Relaxed structures: amorphous Hf68Y32 oxynitride with 46% N

A learned potential made each cell by melting and quenching, and DFT then relaxed it at 0 K.

A cell of the glass, with its volume free (Hf27N27O33Y13), relaxed in r2SCAN+rVV10:
100
Lattice="11.1457 0 0 0 11.1457 0 0 0 11.1457" pbc="T T T"
O 10.406 3.466 0.139
Hf 5.118 10.083 0.24
Hf 5.905 5.025 0.257
N 9.435 8.371 0.298
N 1.527 8.131 0.388
O 10.413 10.718 0.424
O 2.139 3.739 0.544
Y 3.147 1.779 0.832
O 3.956 6.06 1.032
Hf 7.133 1.589 1.095
Hf 10.427 1.675 1.084
O 1.163 1.276 1.303
Hf 8.344 6.896 1.518
O 5.319 0.733 1.581
N 4.25 8.897 1.752
N 8.302 0.009 2.001
O 4.472 3.464 1.981
O 0.997 5.677 1.974
N 6.521 6.078 2.003
Hf 2.832 4.647 2.171
Hf 9.882 9.786 2.256
Y 1.747 7.805 2.619
N 7.104 2.551 2.916
N 10.485 2.698 2.939
N 9.333 5.783 2.937
Hf 5.038 7.195 2.904
N 3.202 1.022 3.065
O 8.369 8.438 3.062
Hf 5.134 2.016 3.352
Hf 11.046 4.595 3.378
O 10.947 8.319 3.39
Hf 3.996 10.198 3.375
Hf 1.25 1.497 3.511
O 3.305 6.291 3.478
N 10.834 11.128 3.457
Y 7.461 4.678 3.723
N 1.961 3.66 3.889
Y 8.877 1.478 3.999
N 2.513 9.283 4.339
Y 7.085 9.874 4.349
O 5.406 0.27 4.41
N 5.238 8.631 4.428
O 5.819 5.983 4.56
Hf 9.483 7.279 4.593
O 5.1 3.076 5.115
Y 0.553 9.895 5.214
Y 3.934 5.087 5.292
N 11.123 4.951 5.431
O 8.188 0.112 5.601
N 1.392 1.274 5.641
O 8.248 3.077 5.564
O 8.329 5.792 5.595
O 8.053 8.402 5.694
Hf 1.266 3.431 5.962
N 10.675 8.013 6.071
Hf 3.749 8.609 6.085
Y 3.976 1.194 6.292
Hf 6.636 6.897 6.33
O 2.995 6.716 6.387
Hf 6.528 3.357 6.656
O 2.855 4.042 6.989
Y 9.556 4.517 7.011
O 4.216 10.366 7.018
O 10.466 10.787 7.077
N 5.59 5.088 7.153
N 5.288 7.956 7.34
O 2.046 9.111 7.306
Hf 9.386 8.944 7.374
Y 8.306 0.976 7.523
N 5.991 1.646 7.472
O 11.069 2.748 7.463
Y 1.08 7.11 7.503
Hf 0.811 0.958 7.682
N 2.791 1.214 8.15
N 7.888 7.408 8.183
O 8.16 3.214 8.257
Hf 3.931 5.119 8.491
Hf 3.046 10.397 8.74
O 8.473 10.337 8.803
N 10.643 8.172 8.856
N 10.119 5.189 9.143
Hf 6.047 7.961 9.149
N 2.335 6.177 9.37
O 1.076 10.653 9.35
Y 5.288 1.881 9.509
Hf 9.161 6.901 9.66
O 4.322 3.789 9.859
O 5.199 6.301 9.87
N 4.254 8.972 9.865
Hf 8.683 3.772 10.188
O 3.872 0.34 10.478
Hf 0.184 9.183 10.478
O 6.576 0.284 10.56
O 8.837 1.489 10.826
Y 0.739 5.108 10.767
Hf 3.262 7.385 10.758
Hf 8.353 10.362 10.792
N 7.937 5.675 10.915
O 6.804 8.942 10.934
N 6.748 3.208 10.975

A cell of the glass, with its volume free (Hf28N29O32Y13), relaxed in r2SCAN+rVV10:
102
Lattice="11.1679 0 0 0 11.1679 0 0 0 11.1679" pbc="T T T"
O 2.649 9.918 0.113
O 8.247 10.498 0.172
O 7.699 3.202 0.333
Hf 0.065 0.737 0.482
Y 2.609 2.904 0.504
O 6.059 5.83 0.561
N 4.764 2.957 0.863
N 8.503 7.836 1.102
O 5.083 8.825 1.182
O 2.469 5.219 1.282
O 0.253 6.583 1.464
Y 4.253 6.779 1.513
O 9.397 4.55 1.595
O 10.646 10.115 1.637
O 1.734 0.715 1.839
O 7.322 1.226 1.835
Y 6.793 10.143 1.821
N 10.922 2.32 1.925
Hf 0.219 4.4 1.893
Y 7.559 5.767 2.18
Y 3.215 10.277 2.177
Hf 8.76 2.628 2.499
Hf 5.491 2.31 2.615
O 2.828 8.139 2.687
O 5.01 0.244 2.947
Hf 9.447 8.408 2.918
N 6.958 3.703 3.001
Hf 1.266 6.861 3.162
Hf 0.305 0.691 3.389
N 5.229 6.94 3.659
N 8.022 9.633 3.679
O 9.545 1.153 3.766
N 0.605 4.998 3.803
N 8.513 6.802 3.836
N 4.279 3.108 4.203
N 11.039 7.75 4.235
N 9.301 3.701 4.474
Hf 10 5.656 4.63
O 2.773 6.292 4.566
O 2.73 10.004 4.571
Hf 3.712 8.134 4.689
N 1.35 1.56 4.839
Hf 4.604 5.153 4.757
Hf 7.393 3.507 5.046
O 10.837 10.507 5.026
Y 6.951 7.723 5.06
Hf 8.657 10.994 5.098
N 7.142 1.365 5.207
Y 5.134 0.369 5.259
O 5.263 9.273 5.378
N 6.378 5.295 5.764
Y 10.802 2.567 5.922
Hf 3.039 2.708 5.904
Hf 1.532 10.897 6.084
Y 10.396 8.409 6.342
Y 1.604 5.761 6.419
N 8.332 9.318 6.532
O 3.267 0.771 6.554
N 10.311 6.056 6.613
N 3.843 4.777 6.702
N 1.403 3.578 6.833
N 3.511 7.603 6.832
O 9.285 1.09 6.852
O 5.115 2.354 6.877
N 7.741 3.553 7.137
O 0.976 9.247 7.205
Hf 7.223 1.543 7.437
Hf 5.7 4.201 7.496
Hf 4.665 9.268 7.466
N 5.977 10.97 7.46
O 0.646 0.783 7.604
Hf 9.159 4.781 7.83
Hf 7.509 9.721 8.32
Hf 3.726 6.413 8.528
N 10.304 3.248 8.591
Hf 10.224 1.115 8.74
Y 4.386 1.151 8.829
N 1.827 5.686 8.776
N 3.488 10.192 8.751
O 8.213 0.403 8.948
Hf 1.311 3.633 8.909
N 5.809 8.415 8.937
O 5.395 5.337 9.178
N 6.314 2.462 9.267
O 8.707 8.467 9.404
Y 1.446 9.604 9.363
O 3.183 3.037 9.538
N 8.482 5.254 9.654
O 10.755 10.649 9.997
Y 7.243 7.02 10.216
O 1.113 1.685 10.268
O 0.275 7.987 10.354
O 3.309 7.208 10.468
Hf 4.503 9.52 10.488
Hf 9.566 3.825 10.641
O 9.583 1.717 10.731
Hf 5.965 3.916 10.72
N 5.576 0.02 10.751
Hf 7.324 1.127 10.791
Hf 1.357 6.327 10.796
N 0.463 4.371 10.882
Hf 9.693 9.049 11.075

A cell of the glass, with its volume free (Hf27N27O33Y13), relaxed in r2SCAN+rVV10:
100
Lattice="11.0308 0 0 0 11.0308 0 0 0 11.0308" pbc="T T T"
O 4.055 8.172 0.076
N 4.572 3.097 0.156
N 10.132 7.045 0.225
O 9.814 1.219 0.251
Y 8.715 10.182 0.465
Hf 8.938 5.361 0.616
Hf 0.721 1.452 0.689
N 7.962 3.47 0.715
Hf 5.941 4.588 0.926
N 1.306 8.782 0.912
Y 2.588 4.102 0.998
N 2.506 0.349 1.334
Hf 4.349 1.437 1.359
Hf 5.314 9.255 1.366
Hf 2.749 7.128 1.497
N 4.173 5.598 1.902
N 0.416 3.312 2.049
Hf 10.598 7.586 2.056
Y 9.165 2.369 2.242
O 9.493 9.182 2.325
O 8.142 0.409 2.409
O 6.449 8.154 2.423
N 5.318 10.939 2.537
N 0.051 0.514 2.565
O 3.244 2.67 2.623
O 5.916 2.673 2.57
Hf 1.434 10.119 2.604
N 9.446 5.991 2.73
O 6.641 5.343 2.798
N 1.308 6.426 2.869
N 3.709 8.339 2.974
Hf 0.038 4.793 3.381
Hf 5.308 6.785 3.357
Hf 6.607 1.156 3.592
Y 1.497 1.956 3.806
O 9.283 3.794 4.133
Y 9.495 10.551 4.122
Y 4.583 3.62 4.186
O 2.454 10.975 4.217
Hf 8.057 5.474 4.32
O 0.47 8.978 4.378
Y 4.381 10.087 4.48
Hf 2.407 7.172 4.619
O 8.253 1.47 4.922
N 3.904 5.838 4.901
O 0.748 3.748 4.971
N 5.319 1.285 5.178
O 6.598 4.317 5.196
N 6.496 7.129 5.206
O 0.101 0.807 5.359
O 2.879 2.591 5.4
N 2.917 8.806 5.795
O 1.201 6.167 5.864
O 9.11 5.942 6.022
Hf 1.334 10.306 5.962
Y 10.072 2.652 6.06
N 8.726 9.572 6.22
Hf 2.222 4.288 6.45
Y 10.553 7.539 6.374
Hf 5.386 5.862 6.508
Y 6.84 2.678 6.598
O 4.436 3.979 6.611
Hf 7.017 8.584 6.69
Hf 4.006 1.482 6.815
O 0.177 9.396 7.335
N 2.578 0.11 7.414
N 5.532 10.02 7.356
O 8.655 3.24 7.619
O 0.567 3.593 7.599
Hf 3.661 9.116 7.604
O 10.418 1.165 8.006
O 2.884 2.735 8.004
O 6.458 4.801 7.961
N 4.744 7.295 7.96
Hf 9.46 10.411 8.06
N 5.529 1.801 8.249
Y 8.573 5.501 8.174
O 2.534 5.282 8.257
N 7.671 7.6 8.304
O 10.831 6.607 8.446
Hf 1.288 1.674 8.597
Y 4.63 3.752 8.99
Hf 5.999 0.036 9.087
N 2.307 8.581 9.148
N 7.974 0.27 9.271
Hf 0.732 4.789 9.381
Hf 3.293 6.731 9.447
Y 8.752 2.412 9.781
Hf 6.314 7.362 9.779
O 10.011 9.483 9.786
O 9.766 4.537 9.872
Hf 0.285 7.978 9.926
O 1.249 0.255 10.029
O 4.866 5.679 10.2
N 1.261 2.971 10.295
Hf 2.629 9.977 10.714
O 4.574 10.915 10.707
N 1.828 5.995 10.775
O 6.668 9.174 10.799
N 7.232 6.044 10.965

A cell of the glass, with its volume free (Hf28N28O32Y12), relaxed in r2SCAN+rVV10:
100
Lattice="11.1014 0 0 0 11.1014 0 0 0 11.1014" pbc="T T T"
O 5.448 2.314 0
N 8.551 0.616 0.131
N 3.117 1.002 0.08
O 5.571 10.493 0.212
N 2.993 8.429 0.338
O 9.818 3.443 0.5
Hf 3.431 3.079 0.554
O 5.437 7.156 0.575
N 0.231 0.893 0.824
N 9.266 6.371 0.798
O 7.522 8.671 0.872
O 1.526 5.955 1.227
Hf 3.569 6.337 1.239
N 10.447 9.224 1.334
Hf 0.516 2.732 1.505
Y 2.184 10.354 1.465
Y 8.289 4.496 1.8
Hf 5.939 0.848 1.92
O 4.112 4.417 1.993
O 2.38 2.533 2.234
Y 11.066 7.112 2.213
Y 5.573 8.656 2.321
Y 9.246 0.954 2.362
O 7.475 2.322 2.442
Hf 8.737 8.991 2.493
O 4.289 10.48 2.58
N 7.146 10.564 2.814
N 4.068 6.968 3.112
O 9.963 5.27 3.264
N 4.96 1.854 3.438
N 10.703 2.5 3.376
O 1.817 0 3.542
Hf 3.491 3.475 3.719
O 7.204 4.994 3.748
O 7.136 7.854 3.728
O 1.327 8.199 3.752
O 1.891 4.744 3.916
O 9.691 7.827 3.908
O 9.519 10.467 3.86
Hf 3.645 0.421 4.272
Hf 2.405 6.693 4.397
Y 6.689 2.848 4.488
Hf 11.006 4.238 4.673
Hf 8.545 6.293 4.661
Hf 0.759 1.303 4.757
Y 5.566 6.172 4.919
Hf 7.571 10.256 4.978
N 2.632 2.15 5.136
O 4.813 4.015 5.239
O 0.627 6.194 5.46
Y 10.972 8.92 5.468
O 9.303 4.726 5.74
N 7.272 1.017 5.799
O 3.7 6.855 5.876
N 10.864 2.628 6.11
N 3.849 10.87 6.193
N 0.45 11.003 6.221
N 7.338 6.376 6.342
O 9.021 9.811 6.327
N 6.286 9.48 6.394
Y 9.59 0.746 7.037
Hf 3.548 3.03 7.018
O 10.037 7.462 7.017
Y 4.233 8.631 6.989
Hf 5.794 0.323 7.097
O 1.82 8.741 7.303
N 2.073 4.503 7.414
Hf 2.115 10.863 7.43
Hf 0.441 6.248 7.496
Hf 8.483 4.991 7.664
Y 8.013 8.263 7.658
Hf 0.517 3.122 7.883
O 4.782 4.578 8.042
N 2.172 1.739 8.154
N 4.966 2.011 8.257
N 10.442 4.784 8.408
N 7.737 3.343 8.711
O 6.678 0.089 8.906
Hf 3.185 5.543 8.903
N 3.919 7.397 8.855
N 3.872 10.08 8.905
N 10.444 1.647 9.002
O 8.242 6.407 9.039
N 1.297 6.609 9.35
O 9.116 9.585 9.4
Hf 5.869 3.648 9.494
O 6.672 8.39 9.54
Hf 2.031 8.503 9.469
N 1.046 10.331 9.669
Hf 4.625 0.642 9.853
Hf 1.404 1.301 10.071
Hf 8.965 2.335 10.109
Hf 4.746 8.567 10.25
Hf 7.471 10.16 10.416
O 4.008 4.797 10.581
Y 11.042 5.311 10.623
N 1.493 3.363 10.78
Hf 10.402 10.396 10.786
Hf 7.537 6.774 10.858
O 6.944 4.827 11.079

A cell of the glass, with its volume free (Hf27N27O33Y13), relaxed in r2SCAN+rVV10:
100
Lattice="11.0955 0 0 0 11.0955 0 0 0 11.0955" pbc="T T T"
Y 8.4 0.304 0.182
N 8.868 9.236 0.273
N 1.582 4.581 0.76
N 4.119 0.849 1.157
N 5.123 4.297 1.242
Y 7.702 6.112 1.231
Y 0.137 6.565 1.152
O 3.97 8.214 1.2
Y 2.589 9.9 1.175
Y 3.461 6.129 1.322
Y 3.251 2.923 1.45
Y 7.404 2.896 1.613
Hf 11.007 3.26 1.621
O 6.624 7.864 1.758
O 7.01 10.919 1.881
N 9.453 1.934 2.189
Hf 8.158 9.066 2.362
O 1.24 2.137 2.579
O 9.363 7.216 2.594
Hf 5.254 0.489 2.77
N 1.556 7.107 2.828
O 10.813 4.809 2.893
Hf 5.072 8.311 2.967
O 3.978 10.013 2.977
N 1.23 10.181 2.954
N 7.678 4.662 3.079
O 4.674 6.424 3.234
O 6.199 2.232 3.312
Hf 10.727 0.542 3.399
O 3.025 4.087 3.501
N 9.662 9.837 3.513
Y 5.401 4.468 3.698
Hf 0.213 8.532 3.729
Hf 1.479 5.544 4.11
N 6.814 9.061 4.098
Hf 9.149 5.605 4.213
N 3.927 1.079 4.374
Hf 2.651 10.387 4.551
Hf 2.306 2.376 4.652
Y 8.12 2.44 4.663
O 10.945 6.585 5.001
O 4.051 8.528 5.043
N 1.111 0.793 5.068
N 9.391 0.732 5.163
O 1.021 3.854 5.32
Hf 8.124 10.192 5.336
N 1.05 9.178 5.537
N 9.246 4.056 5.574
O 2.593 6.12 5.731
O 8.138 6.587 5.691
Y 6.105 7.488 5.737
O 5.471 5.346 5.777
Hf 4.966 1.311 6.264
N 6.57 2.54 6.42
O 3.352 2.684 6.408
Hf 2.507 7.993 6.424
Hf 10.963 10.92 6.429
O 9.499 9.405 6.477
N 6.495 10.836 6.586
Hf 10.836 3.848 6.828
O 3.376 10.467 6.751
Y 7.333 4.648 6.975
Y 3.632 4.674 7.078
Y 10.279 7.404 7.098
O 10.775 1.961 7.372
O 3.99 7.961 7.913
N 6.545 8.031 7.927
Hf 5.327 9.791 7.934
O 9.812 5.297 8.022
N 1.25 7.666 8.04
O 1.523 4.456 8.074
N 4.777 1.001 8.393
Hf 7.122 1.481 8.368
N 0.553 10.645 8.439
Hf 2.583 0.233 8.455
O 8.083 3.28 8.572
N 5.484 4.89 8.56
O 9.497 8.312 8.918
O 8.843 0.653 9.059
Hf 5.295 6.764 9.119
Hf 10.791 1.313 9.325
O 1.734 1.779 9.502
Hf 2.437 8.082 9.556
Hf 7.685 8.555 9.709
N 6.477 10.244 9.693
Hf 9.238 4.464 9.804
N 3.361 10.069 9.793
Hf 1.684 3.77 9.915
O 3.516 6.462 10.145
Hf 10.692 9.397 10.132
O 3.618 3.267 10.291
Hf 5.035 0.432 10.401
N 10.678 3.179 10.443
Hf 5.579 3.774 10.366
O 6.758 6.928 10.426
N 6.534 1.902 10.486
O 10.684 0.166 11.004
O 7.595 4.305 11.019
O 9.558 5.982 11.044
N 1.06 8.372 11.073

A cell of the glass, with its volume free (Hf26N27O31Y13), relaxed in r2SCAN+rVV10:
97
Lattice="11.0391 0 0 0 11.0391 0 0 0 11.0391" pbc="T T T"
Hf 0.593 0.552 0.074
O 6.542 1.275 0.103
O 5.929 6.995 0.154
O 9.424 7.116 0.484
N 4.742 9.778 0.461
Hf 9.644 5.105 0.648
Hf 2.104 3.545 0.712
O 3.998 2.863 0.764
N 1.783 8.154 0.814
Y 4.996 5.147 0.961
O 2.466 0.178 1.179
Hf 7.526 2.787 1.208
Y 4.9 0.675 1.55
O 2.409 5.414 1.621
Y 9.454 9.056 1.592
Hf 5.573 8.562 1.884
O 0.082 0.085 2.046
N 7.96 4.723 1.977
O 9.287 2.416 2.207
O 10.699 4.945 2.408
N 1.711 2.767 2.563
N 7.419 7.736 2.619
N 6.313 2.11 2.704
Hf 1.902 8.074 2.842
Hf 1.833 0.762 3.071
O 5.197 5.147 3.242
N 4.044 8.096 3.181
O 10.95 8.477 3.162
N 5.812 10.2 3.185
Hf 9.838 0.904 3.375
Hf 1.425 4.652 3.525
Hf 7.061 5.889 3.46
N 8.611 10.438 3.452
O 3.763 0.906 3.586
Hf 9.419 3.9 3.735
O 2.112 9.837 3.925
Y 4.605 2.973 3.965
Hf 6.956 0.799 4.195
O 1.831 6.569 4.164
Hf 7.398 8.876 4.352
Hf 4.113 9.919 4.547
O 0.294 0.651 4.734
O 0.091 3.91 4.835
O 3.019 4.254 4.843
N 8.819 2.059 4.881
Y 4.011 6.528 4.928
N 8.115 4.875 4.993
O 6.33 7.052 5.152
Y 10.905 9.391 5.187
N 5.993 2.185 5.507
N 8.868 8.338 5.67
N 6.66 10.32 5.744
O 3.892 8.542 6.051
O 3.537 0.202 6.174
Hf 7.56 3.243 6.24
Hf 10.278 1.59 6.534
Y 7.807 6.512 6.708
Y 2.159 4.064 6.88
Y 5.496 0.668 7.119
N 3.114 6.129 7.105
N 1.212 9.573 7.074
Hf 8.168 9.57 7.2
N 9.701 10.821 7.391
O 6.736 4.707 7.524
N 0.969 2.026 7.551
Hf 2.627 8.03 7.592
Hf 2.213 0.32 7.743
N 9.143 2.867 7.704
O 0.199 4.868 7.769
O 3.919 3.56 8.116
O 6.612 2.125 8.468
Y 4.753 5.656 8.517
O 6.523 7.36 8.458
N 9.232 8.079 8.529
O 6.808 10.417 8.476
Hf 10.849 9.544 8.802
O 4.022 0.438 8.86
Hf 10.497 6.302 8.885
O 0.943 7.637 9.1
Hf 10.826 3.274 9.166
Hf 7.749 3.731 9.195
N 3.512 8.03 9.44
N 8.729 5.516 9.578
Y 5.52 9.077 9.583
N 1.529 10.556 9.606
Y 4.733 2.381 9.712
Y 8.096 0.423 9.885
Hf 7.847 7.36 10.163
N 1.098 2.376 10.437
O 3.538 5.198 10.352
N 0.426 5.143 10.481
N 10.002 10.506 10.519
N 9.115 3.008 10.594
O 6.277 3.945 10.646
Hf 2.044 6.55 10.649
O 7.547 9.23 10.878
Hf 2.827 9.555 10.859
